Relaxed structures: Fd-3m ZrW2(100) on Fm-3m ErSb(100)

5 cells of ZrW2(100) on 8 of ErSb(100), with [031] along [001]; the film is strained by +1.8% and +1.8% in the plane and −1.5% along its normal. The learned potential PET-MAD placed the film on the substrate, for up to three pairs of terminations. DFT then relaxed up to 6 Å on each side of the interface, with the rest of the substrate held and the rest of the film rigid, and the same atoms of each slab alone.

The interface (32 Er, 32 Sb, 70 W and 35 Zr atoms), relaxed in r2SCAN+rVV10:
169
Lattice="8.6544 8.6544 0 -8.6544 8.6544 0 0 0 38.4" pbc="T T F"
Sb -0.003 0.008 7.396
Sb -4.331 4.335 7.396
Sb -0.003 4.335 7.396
Sb 4.324 4.335 7.396
Sb -4.331 8.663 7.396
Sb -0.003 8.663 7.396
Sb 4.324 8.663 7.396
Sb -0.003 12.99 7.396
Er -2.168 2.173 7.661
Er 2.159 2.173 7.661
Er -6.495 6.5 7.661
Er -2.168 6.5 7.661
Er 2.159 6.5 7.661
Er 6.487 6.5 7.661
Er -2.168 10.827 7.661
Er 2.159 10.827 7.661
Er -0.001 0.006 10.573
Er -4.328 4.333 10.573
Er -0.001 4.333 10.573
Er 4.326 4.333 10.573
Er -4.328 8.661 10.573
Er -0.001 8.661 10.573
Er 4.326 8.661 10.573
Er -0.001 12.988 10.573
Sb -2.166 2.171 10.658
Sb 2.162 2.171 10.658
Sb -6.493 6.498 10.658
Sb -2.166 6.498 10.658
Sb 2.162 6.498 10.658
Sb 6.489 6.498 10.658
Sb -2.166 10.825 10.658
Sb 2.162 10.825 10.658
Er 2.122 6.454 13.649
Sb -4.267 8.662 13.61
Sb 8.589 8.652 13.617
Sb -4.372 12.925 13.596
Sb 0.053 13.026 13.578
Er -2.218 2.227 13.676
Er -2.115 6.43 13.677
Er -6.455 6.551 13.721
Sb 4.321 8.624 13.711
Sb 0.018 8.672 13.682
Er -6.532 10.765 13.724
Er 2.217 10.844 13.658
Er -2.099 10.861 13.723
Er -2.216 15.085 13.725
Sb 0.011 4.272 13.764
Sb -4.346 4.385 13.767
Er 4.114 4.208 16.547
Er -3.801 8.528 16.534
Er 8.097 8.784 16.544
Er 0.285 13.069 16.51
Sb 1.869 6.391 16.683
Er 0.052 8.839 16.712
Sb 2.448 10.856 16.729
Sb -2.528 2.537 16.801
Sb -1.837 6.115 16.818
Er 4.293 8.392 16.758
Sb -6.789 6.977 17.018
Sb -6.199 10.36 17.032
Sb -2.07 10.993 16.966
Sb -2.183 14.88 16.962
Er 0.323 3.637 17.829
Er -4.683 5.032 17.83
W 0.022 6.607 18.981
W 4.282 10.732 18.991
W 2.765 5.72 19.121
W -5.277 8.268 19.098
W -7.742 9.106 19.096
W 6.839 9.976 19.148
W 1.485 11.655 19.126
W -0.938 12.493 19.083
W -2.54 7.393 19.15
W -3.47 13.616 19.153
Zr -5.599 11.351 19.915
Zr 1.236 14.683 19.903
Zr -2.182 4.353 19.961
Zr 4.79 7.847 20.019
Zr -0.53 9.55 19.972
W 0.008 2.231 20.838
W 0.853 4.822 20.817
W -4.372 6.479 20.83
W 3.423 12.547 20.811
W 1.725 7.398 20.858
W 7.785 8.243 20.876
W -3.498 9.133 20.868
W 2.543 9.986 20.853
W -2.617 11.709 20.903
W -1.753 14.337 20.92
Zr -1.327 6.944 21.804
Zr -6.508 8.685 21.779
Zr 5.609 10.433 21.813
Zr 0.399 12.142 21.849
Zr 3.869 5.236 21.863
W 1.71 3.076 22.722
W -0.894 3.934 22.72
W -3.48 4.785 22.717
W 3.434 8.259 22.747
W 0.837 9.123 22.743
W -4.362 10.858 22.742
W 2.574 14.297 22.719
W -0.006 15.173 22.742
W 6.043 7.403 22.765
W -1.761 9.977 22.752
Zr -0.446 0.909 23.684
Zr 1.266 6.088 23.678
Zr -3.923 7.812 23.68
Zr 3.011 11.29 23.676
Zr -2.187 13.013 23.699
W -2.619 3.063 24.606
W 3.439 3.928 24.607
W -1.754 5.659 24.607
W 4.304 6.525 24.606
W -6.946 7.39 24.607
W -0.889 8.256 24.606
W 5.17 9.121 24.607
W -6.081 9.986 24.606
W -0.023 10.852 24.607
W 0.842 13.448 24.606
Zr 0.41 3.498 25.543
Zr -4.783 5.229 25.543
Zr 2.141 8.69 25.543
Zr -3.052 10.421 25.543
Zr -1.321 15.614 25.543
W 2.582 5.658 26.484
W -0.028 6.529 26.483
W -2.611 7.389 26.484
W -5.221 8.26 26.483
W -7.803 9.12 26.484
W 6.895 9.991 26.483
W 4.313 10.851 26.484
W 1.703 11.721 26.483
W -0.88 12.582 26.484
W -3.49 13.452 26.483
Zr -2.186 4.362 27.424
Zr 4.738 7.824 27.424
Zr -0.455 9.554 27.424
Zr -5.647 11.285 27.424
Zr 1.276 14.747 27.424
W -0.021 2.197 28.346
W 1.71 7.39 28.346
W -3.483 9.121 28.346
W 3.441 12.583 28.346
W -1.752 14.314 28.346
W 0.845 4.8 28.356
W -4.347 6.53 28.356
W 7.769 8.261 28.356
W 2.576 9.992 28.356
W -2.616 11.723 28.356
Zr 3.877 5.231 29.282
Zr -1.315 6.961 29.282
Zr -6.508 8.692 29.282
Zr 5.608 10.423 29.282
Zr 0.415 12.154 29.282
W 1.737 3.061 30.136
W -0.903 3.945 30.135
W -3.455 4.792 30.136
W 6.02 7.407 30.135
W 3.468 8.254 30.136
W 0.828 9.138 30.135
W -1.724 9.985 30.136
W -4.365 10.869 30.135
W 2.559 14.331 30.135
W 0.007 15.178 30.136
Zr -0.446 0.934 30.908
Zr 1.285 6.126 30.908
Zr -3.907 7.857 30.908
Zr 3.016 11.319 30.908
Zr -2.176 13.05 30.908

The strained slab of Fd-3m ZrW2(100) alone (70 W and 35 Zr atoms), relaxed in r2SCAN+rVV10:
105
Lattice="8.6544 8.6544 0 -8.6544 8.6544 0 0 0 25.6" pbc="T T F"
W 2.658 5.611 6.937
W -0.111 6.543 6.936
W -2.535 7.342 6.937
W -5.303 8.274 6.936
W -7.728 9.073 6.937
W 6.814 10.005 6.936
W 4.388 10.804 6.937
W 1.621 11.735 6.935
W -0.804 12.535 6.937
W -3.573 13.467 6.936
Zr -2.189 4.346 7.715
Zr 4.735 7.808 7.715
Zr -0.458 9.539 7.715
Zr -5.651 11.27 7.715
Zr 1.273 14.732 7.715
W -0.026 2.184 8.611
W 0.841 4.778 8.611
W -4.352 6.509 8.611
W 1.705 7.377 8.611
W 7.764 8.239 8.611
W -3.487 9.108 8.611
W 2.571 9.97 8.611
W -2.621 11.701 8.611
W 3.436 12.57 8.611
W -1.757 14.3 8.611
Zr 3.869 5.212 9.577
Zr -1.324 6.942 9.576
Zr -6.516 8.673 9.576
Zr 5.6 10.404 9.576
Zr 0.407 12.135 9.576
W 1.71 3.048 10.487
W -0.895 3.914 10.487
W -3.483 4.779 10.487
W 6.028 7.376 10.487
W 3.441 8.241 10.487
W 0.836 9.107 10.487
W -1.752 9.972 10.487
W -4.357 10.838 10.487
W 2.566 14.3 10.487
W -0.021 15.164 10.487
Zr -0.458 0.885 11.441
Zr 1.273 6.078 11.441
Zr -3.92 7.809 11.441
Zr 3.004 11.27 11.441
Zr -2.189 13.001 11.44
W -2.622 3.049 12.36
W 3.437 3.914 12.361
W -1.756 5.645 12.361
W 4.302 6.51 12.36
W -6.949 7.376 12.361
W -0.891 8.241 12.36
W 5.168 9.107 12.361
W -6.084 9.972 12.36
W -0.025 10.837 12.361
W 0.84 13.434 12.36
Zr 0.408 3.483 13.297
Zr -4.785 5.214 13.297
Zr 2.138 8.676 13.297
Zr -3.054 10.407 13.297
Zr -1.323 15.6 13.297
W 2.579 5.644 14.238
W -0.031 6.515 14.237
W -2.613 7.375 14.238
W -5.223 8.245 14.237
W -7.806 9.105 14.238
W 6.893 9.976 14.237
W 4.31 10.836 14.238
W 1.7 11.707 14.237
W -0.882 12.567 14.238
W -3.492 13.438 14.237
Zr -2.188 4.347 15.178
Zr 4.736 7.809 15.178
Zr -0.457 9.54 15.178
Zr -5.65 11.271 15.178
Zr 1.274 14.733 15.178
W -0.024 2.183 16.1
W 0.843 4.785 16.11
W -4.35 6.516 16.11
W 1.707 7.376 16.1
W 7.767 8.247 16.11
W -3.485 9.107 16.1
W 2.574 9.978 16.11
W -2.619 11.709 16.11
W 3.438 12.569 16.1
W -1.755 14.299 16.1
Zr 3.875 5.216 17.036
Zr -1.318 6.947 17.036
Zr -6.511 8.678 17.036
Zr 5.606 10.409 17.036
Zr 0.413 12.14 17.036
W 1.735 3.047 17.89
W -0.906 3.931 17.889
W -3.458 4.778 17.89
W 6.018 7.393 17.889
W 3.466 8.24 17.89
W 0.825 9.124 17.889
W -1.727 9.97 17.89
W -4.367 10.854 17.889
W 2.556 14.316 17.889
W 0.004 15.163 17.89
Zr -0.448 0.919 18.662
Zr 1.283 6.112 18.662
Zr -3.91 7.843 18.662
Zr 3.014 11.305 18.662
Zr -2.179 13.036 18.662

The interface (32 Er, 32 Sb, 70 W and 35 Zr atoms), relaxed in r2SCAN+rVV10:
169
Lattice="8.6544 8.6544 0 -8.6544 8.6544 0 0 0 38.4" pbc="T T F"
Sb -0.003 0.008 7.512
Sb -4.331 4.335 7.512
Sb -0.003 4.335 7.512
Sb 4.324 4.335 7.512
Sb -4.331 8.663 7.512
Sb -0.003 8.663 7.512
Sb 4.324 8.663 7.512
Sb -0.003 12.99 7.512
Er -2.168 2.173 7.777
Er 2.159 2.173 7.777
Er -6.495 6.5 7.777
Er -2.168 6.5 7.777
Er 2.159 6.5 7.777
Er 6.487 6.5 7.777
Er -2.168 10.827 7.777
Er 2.159 10.827 7.777
Er -0.001 0.006 10.689
Er -4.328 4.333 10.689
Er -0.001 4.333 10.689
Er 4.326 4.333 10.689
Er -4.328 8.661 10.689
Er -0.001 8.661 10.689
Er 4.326 8.661 10.689
Er -0.001 12.988 10.689
Sb -2.166 2.171 10.774
Sb 2.162 2.171 10.774
Sb -6.493 6.498 10.774
Sb -2.166 6.498 10.774
Sb 2.162 6.498 10.774
Sb 6.489 6.498 10.774
Sb -2.166 10.825 10.774
Sb 2.162 10.825 10.774
Er -6.47 6.495 13.64
Sb -0.011 8.67 13.716
Sb 4.315 8.674 13.75
Er -2.169 10.835 13.735
Sb -4.336 12.961 13.72
Er -2.156 2.158 13.846
Sb 0.006 4.287 13.821
Er -2.155 6.459 13.846
Er 6.477 6.495 13.837
Sb 8.631 8.647 13.841
Er -6.491 10.761 13.833
Er 2.159 10.861 13.833
Sb -0.026 12.983 13.793
Sb -4.3 4.308 13.857
Er 2.148 6.473 13.858
Sb -4.268 8.665 13.86
Sb -6.421 6.534 16.455
Er -0.026 8.467 16.63
Er 4.295 4.479 16.665
Er 4.09 8.729 16.699
Er 0.092 13.134 16.848
Er 0.322 4.214 16.87
Sb 6.442 6.478 16.942
Sb -6.412 10.636 16.937
Sb -2.105 6.386 16.973
Sb 2.159 6.516 17.046
Er -4.262 8.545 17.042
Sb 2.03 10.842 16.956
Er 4.194 12.974 17.048
Er 0.038 17.209 17.012
Sb 6.454 10.755 17.327
Sb -2.116 11.141 17.881
Zr -1.585 4.54 19.141
Zr 5.713 8.227 19.125
Zr 0.3 9.929 19.136
Zr -4.818 11.509 19.165
Zr 2.072 14.993 19.172
W 0.774 6.807 19.644
W -1.869 7.698 19.623
W 2.475 11.99 19.635
W -2.688 13.684 19.578
W 3.274 5.894 19.667
W -7.006 9.413 19.663
W -0.796 1.608 19.763
W 4.934 11.133 19.752
W -0.23 12.85 19.886
W -4.354 8.449 19.993
Zr 1.148 3.804 20.712
Zr 2.946 8.92 20.712
Zr -0.515 15.896 20.737
Zr -4.027 5.437 20.771
Zr -2.283 10.652 20.858
W -1.855 3.297 21.636
W 4.218 4.239 21.622
W -0.994 5.936 21.599
W 5.093 6.78 21.569
W -0.112 8.483 21.613
W 5.963 9.41 21.632
W -6.172 7.654 21.676
W -5.32 10.267 21.67
W 0.753 11.101 21.656
W 1.601 13.682 21.664
Zr 2.048 6.355 22.505
Zr 0.325 1.167 22.553
Zr -3.128 8.062 22.583
Zr 3.768 11.529 22.554
Zr -1.423 13.28 22.552
W 2.468 3.341 23.497
W -0.116 4.199 23.493
W -2.711 5.05 23.503
W -5.311 5.903 23.517
W 6.807 7.648 23.494
W 4.213 8.503 23.488
W 1.63 9.365 23.491
W -0.973 10.232 23.519
W -3.587 11.126 23.519
W 0.743 15.445 23.51
Zr 4.644 5.485 24.425
Zr -0.549 7.216 24.425
Zr -5.742 8.947 24.425
Zr 6.374 10.678 24.425
Zr 1.182 12.409 24.425
W 0.749 2.455 25.361
W 1.614 5.051 25.362
W -3.578 6.782 25.362
W 2.479 7.647 25.361
W -2.713 9.378 25.361
W 3.345 10.243 25.362
W -1.847 11.974 25.362
W 4.21 12.84 25.361
W -0.982 14.571 25.361
W -0.117 17.167 25.362
Zr -1.413 4.619 26.311
Zr 5.51 8.081 26.311
Zr 0.317 9.811 26.311
Zr -4.875 11.542 26.311
Zr 2.048 15.004 26.311
W -0.979 1.59 27.255
W 3.346 5.918 27.253
W 0.752 6.783 27.255
W -1.846 7.648 27.253
W -4.441 8.514 27.255
W -7.039 9.379 27.253
W 5.077 11.11 27.253
W 2.483 11.975 27.255
W -0.115 12.841 27.253
W -2.71 13.706 27.255
Zr 1.183 3.753 28.18
Zr -4.009 5.484 28.18
Zr 2.914 8.945 28.18
Zr -2.278 10.676 28.18
Zr -0.548 15.869 28.18
W -1.846 3.314 29.121
W -0.979 5.921 29.126
W 5.078 6.776 29.121
W -6.172 7.652 29.126
W -0.115 8.507 29.121
W 5.944 9.383 29.126
W -5.308 10.238 29.121
W 0.752 11.114 29.126
W -4.441 12.844 29.126
W 1.616 13.7 29.121
Zr 0.321 1.162 29.976
Zr 2.052 6.355 29.976
Zr -3.14 8.086 29.976
Zr 3.783 11.547 29.976
Zr -1.41 13.278 29.976
W 2.407 3.351 30.786
W -0.03 4.163 30.785
W -2.786 5.082 30.786
W -5.223 5.894 30.785
W 6.893 7.625 30.785
W 4.138 8.543 30.786
W 1.701 9.356 30.785
W -1.055 10.274 30.786
W -3.492 11.087 30.785
W 0.676 15.467 30.786

The strained slab of Fd-3m ZrW2(100) alone (70 W and 35 Zr atoms), relaxed in r2SCAN+rVV10:
105
Lattice="8.6544 8.6544 0 -8.6544 8.6544 0 0 0 25.6" pbc="T T F"
Zr -1.417 4.607 6.943
Zr 5.498 8.041 6.943
Zr 0.314 9.798 6.941
Zr -4.881 11.515 6.941
Zr 2.05 15.002 6.943
W 0.788 6.748 7.75
W 2.519 11.937 7.749
W -0.167 12.821 7.749
W -0.936 1.55 7.759
W 3.285 5.899 7.753
W -1.899 7.628 7.751
W -4.401 8.476 7.751
W -7.095 9.361 7.75
W 5.014 11.091 7.76
W -2.668 13.666 7.757
Zr 1.175 3.727 8.63
Zr -4.017 5.46 8.63
Zr 2.904 8.917 8.63
Zr -2.286 10.648 8.63
Zr -0.555 15.841 8.63
W -1.854 3.292 9.49
W -0.988 5.894 9.501
W 5.069 6.75 9.497
W -6.181 7.624 9.5
W -0.122 8.486 9.496
W 5.934 9.352 9.492
W -5.315 10.214 9.498
W 0.742 11.086 9.499
W -4.451 12.814 9.495
W 1.61 13.679 9.495
Zr 0.308 1.13 10.443
Zr 2.04 6.322 10.443
Zr -3.151 8.053 10.444
Zr 3.772 11.515 10.442
Zr -1.421 13.245 10.443
W 2.477 3.289 11.384
W -0.128 4.161 11.384
W -2.715 5.019 11.385
W -5.32 5.892 11.384
W 6.796 7.623 11.384
W 4.209 8.482 11.384
W 1.604 9.354 11.384
W -0.984 10.213 11.385
W -3.589 11.085 11.385
W 0.746 15.405 11.384
Zr 4.637 5.456 12.31
Zr -0.556 7.187 12.31
Zr -5.748 8.918 12.31
Zr 6.368 10.649 12.31
Zr 1.175 12.38 12.31
W 0.742 2.426 13.246
W 1.608 5.022 13.247
W -3.585 6.753 13.247
W 2.473 7.619 13.246
W -2.72 9.35 13.246
W 3.339 10.215 13.247
W -1.854 11.946 13.247
W 4.204 12.811 13.246
W -0.989 14.542 13.246
W -0.123 17.138 13.247
Zr -1.42 4.59 14.196
Zr 5.503 8.052 14.196
Zr 0.311 9.783 14.196
Zr -4.882 11.514 14.196
Zr 2.042 14.975 14.196
W -0.986 1.561 15.14
W 3.34 5.889 15.137
W 0.745 6.754 15.14
W -1.853 7.62 15.137
W -4.448 8.485 15.14
W -7.045 9.351 15.137
W 5.071 11.082 15.137
W 2.476 11.947 15.14
W -0.122 12.813 15.137
W -2.717 13.678 15.14
Zr 1.177 3.724 16.064
Zr -4.016 5.455 16.064
Zr 2.908 8.917 16.064
Zr -2.285 10.648 16.064
Zr -0.554 15.84 16.064
W -1.853 3.286 17.006
W -0.986 5.892 17.01
W 5.071 6.747 17.006
W -6.179 7.623 17.01
W -0.122 8.478 17.006
W 5.938 9.354 17.01
W -5.314 10.209 17.006
W 0.745 11.085 17.01
W -4.448 12.816 17.01
W 1.609 13.671 17.006
Zr 0.315 1.134 17.86
Zr 2.046 6.326 17.86
Zr -3.147 8.057 17.86
Zr 3.776 11.519 17.86
Zr -1.416 13.25 17.86
W 2.4 3.322 18.671
W -0.037 4.135 18.669
W -2.792 5.053 18.671
W -5.229 5.866 18.669
W 6.887 7.597 18.669
W 4.131 8.515 18.671
W 1.694 9.328 18.669
W -1.062 10.246 18.671
W -3.499 11.058 18.669
W 0.669 15.438 18.671
